Relaxed structures: Pnnm CaCl2(100) on Fd-3m Ge(100)

3 cells of CaCl2(100) on 5 of Ge(100), with [001] along [011]; the film is strained by +3.0% and −3.4% in the plane and −0.6% along its normal. The learned potential PET-MAD placed the film on the substrate, for up to three pairs of terminations. DFT then relaxed up to 6 Å on each side of the interface, with the rest of the substrate held and the rest of the film rigid, and the same atoms of each slab alone.

The interface (18 Ca, 36 Cl, 80 Ge and 10 H atoms), relaxed in r2SCAN+rVV10:
144
Lattice="4.0008 0 0 0 20.004 0 0 0 56" pbc="T T F"
H 1.194 2.016 6.97
H 2.812 2.007 6.975
H 1.194 6.016 6.97
H 2.812 6.008 6.975
H 1.194 10.017 6.97
H 2.812 10.009 6.975
H 1.194 14.018 6.97
H 2.812 14.01 6.975
H 1.194 18.019 6.97
H 2.812 18.011 6.975
Ge 0.005 2.009 7.915
Ge 0.005 6.01 7.915
Ge 0.005 10.011 7.915
Ge 0.005 14.011 7.915
Ge 0.005 18.012 7.915
Ge 0.003 0.008 9.292
Ge 0.003 4.009 9.292
Ge 0.003 8.01 9.292
Ge 0.003 12.011 9.292
Ge 0.003 16.012 9.292
Ge 2.004 0.005 10.701
Ge 2.004 4.005 10.701
Ge 2.004 8.006 10.701
Ge 2.004 12.007 10.701
Ge 2.004 16.008 10.701
Ge 2.001 2.005 12.122
Ge 2.001 6.005 12.122
Ge 2.001 10.006 12.122
Ge 2.001 14.007 12.122
Ge 2.001 18.008 12.122
Ge 0 2 13.539
Ge 0 6.001 13.539
Ge 0 10.002 13.539
Ge 0 14.003 13.539
Ge 0 18.004 13.539
Ge 0 0 14.953
Ge 0 4.001 14.953
Ge 0 8.002 14.953
Ge 0 12.002 14.953
Ge 0 16.003 14.953
Ge 2 0 16.368
Ge 2 4.001 16.368
Ge 2 8.002 16.368
Ge 2 12.002 16.368
Ge 2 16.003 16.368
Ge 2 2 17.782
Ge 2 6.001 17.782
Ge 2 10.002 17.782
Ge 2 14.003 17.782
Ge 2 18.004 17.782
Ge 0 2 19.197
Ge 0 6.001 19.197
Ge 0 10.002 19.197
Ge 0 14.003 19.197
Ge 0 18.004 19.197
Ge 0 0 20.611
Ge 0 4.001 20.611
Ge 0 8.002 20.611
Ge 0 12.002 20.611
Ge 0 16.003 20.611
Ge 2 0 22.026
Ge 2 4.001 22.026
Ge 2 8.002 22.026
Ge 2 12.002 22.026
Ge 2 16.003 22.026
Ge 2 2 23.441
Ge 2 6.001 23.441
Ge 2 10.002 23.441
Ge 2 14.003 23.441
Ge 2 18.004 23.441
Ge 0.004 5.983 24.833
Ge 0.017 17.972 24.841
Ge 0.002 2 24.86
Ge 3.988 10.012 24.878
Ge 0.001 14.04 24.906
Ge 3.968 7.976 26.234
Ge 3.991 19.975 26.23
Ge 3.955 4.011 26.283
Ge 3.828 12.006 26.332
Ge 0.098 16.044 26.36
Ge 1.972 7.799 27.663
Ge 1.995 19.75 27.664
Ge 1.946 4.164 27.75
Ge 2.12 16.139 27.826
Ge 1.784 12.12 27.855
Ge 2.46 1.936 28.65
Ge 2.484 9.899 28.831
Ge 2.784 14.066 29.066
Ge 1.98 6.012 29.359
Ge 2.091 18.065 29.46
Cl 1.681 1.72 30.959
Cl 1.718 9.086 31.087
Cl 1.508 15.006 31.089
Ca 3.75 7.075 31.772
Ca 3.666 19.969 31.8
Ca 3.528 13.552 32.101
Cl 1.725 5.68 33.138
Cl 1.536 12.087 33.188
Cl 1.657 18.895 33.303
Cl 3.667 2.161 33.726
Cl 3.661 8.829 33.877
Cl 3.627 15.584 33.856
Ca 1.655 3.507 35.005
Ca 1.65 10.113 35.127
Ca 1.635 16.844 35.144
Cl 3.641 4.586 36.564
Cl 3.641 11.254 36.564
Cl 3.641 17.922 36.564
Cl 1.641 1.251 36.7
Cl 1.641 7.919 36.7
Cl 1.641 14.587 36.7
Ca 3.642 0.162 38.176
Ca 3.642 6.83 38.176
Ca 3.642 13.498 38.176
Cl 1.641 5.738 39.651
Cl 1.641 12.406 39.651
Cl 1.641 19.074 39.651
Cl 3.642 2.405 39.781
Cl 3.642 9.074 39.781
Cl 3.642 15.742 39.781
Ca 1.641 3.491 41.259
Ca 1.641 10.159 41.259
Ca 1.641 16.827 41.259
Cl 3.641 4.586 42.732
Cl 3.641 11.254 42.732
Cl 3.641 17.922 42.732
Cl 1.641 1.251 42.868
Cl 1.641 7.919 42.868
Cl 1.641 14.587 42.868
Ca 3.642 0.167 44.338
Ca 3.642 6.835 44.338
Ca 3.642 13.503 44.338
Cl 1.641 5.791 45.864
Cl 1.641 12.459 45.864
Cl 1.641 19.127 45.864
Cl 3.642 2.347 45.968
Cl 3.642 9.015 45.968
Cl 3.642 15.683 45.968
Ca 1.642 3.565 47.43
Ca 1.642 10.233 47.43
Ca 1.642 16.901 47.43
Cl 3.643 4.116 49.032
Cl 3.643 10.784 49.032
Cl 3.643 17.452 49.032

The strained slab of Pnnm CaCl2(100) alone (18 Ca and 36 Cl atoms), relaxed in r2SCAN+rVV10:
54
Lattice="4.0008 0 0 0 20.004 0 0 0 32" pbc="T T F"
Cl 1.593 0.697 6.716
Cl 1.591 7.36 6.715
Cl 1.594 14.051 6.721
Ca 3.593 0.187 8.32
Ca 3.592 6.853 8.321
Ca 3.594 13.529 8.321
Cl 3.592 2.451 9.841
Cl 1.591 5.694 9.828
Cl 3.592 9.117 9.84
Cl 1.594 12.359 9.821
Cl 3.592 15.789 9.842
Cl 1.593 19.028 9.824
Ca 1.592 3.467 11.388
Ca 1.592 10.136 11.387
Ca 1.592 16.804 11.389
Cl 3.592 4.554 12.854
Cl 3.592 11.223 12.854
Cl 3.592 17.891 12.854
Cl 1.592 1.22 12.991
Cl 1.592 7.887 12.991
Cl 1.592 14.556 12.991
Ca 3.593 0.131 14.467
Ca 3.593 6.799 14.467
Ca 3.593 13.467 14.467
Cl 1.592 5.707 15.941
Cl 1.592 12.375 15.941
Cl 1.592 19.043 15.941
Cl 3.593 2.374 16.071
Cl 3.593 9.042 16.071
Cl 3.593 15.71 16.071
Ca 1.592 3.46 17.549
Ca 1.592 10.128 17.549
Ca 1.592 16.796 17.549
Cl 3.592 4.554 19.022
Cl 3.592 11.223 19.022
Cl 3.592 17.891 19.022
Cl 1.592 1.22 19.159
Cl 1.592 7.887 19.159
Cl 1.592 14.556 19.159
Ca 3.593 0.136 20.629
Ca 3.593 6.804 20.629
Ca 3.593 13.472 20.629
Cl 1.592 5.76 22.154
Cl 1.592 12.428 22.154
Cl 1.592 19.096 22.154
Cl 3.593 2.316 22.258
Cl 3.593 8.984 22.258
Cl 3.593 15.652 22.258
Ca 1.593 3.534 23.721
Ca 1.593 10.202 23.721
Ca 1.593 16.87 23.721
Cl 3.593 4.085 25.322
Cl 3.593 10.753 25.322
Cl 3.593 17.421 25.322
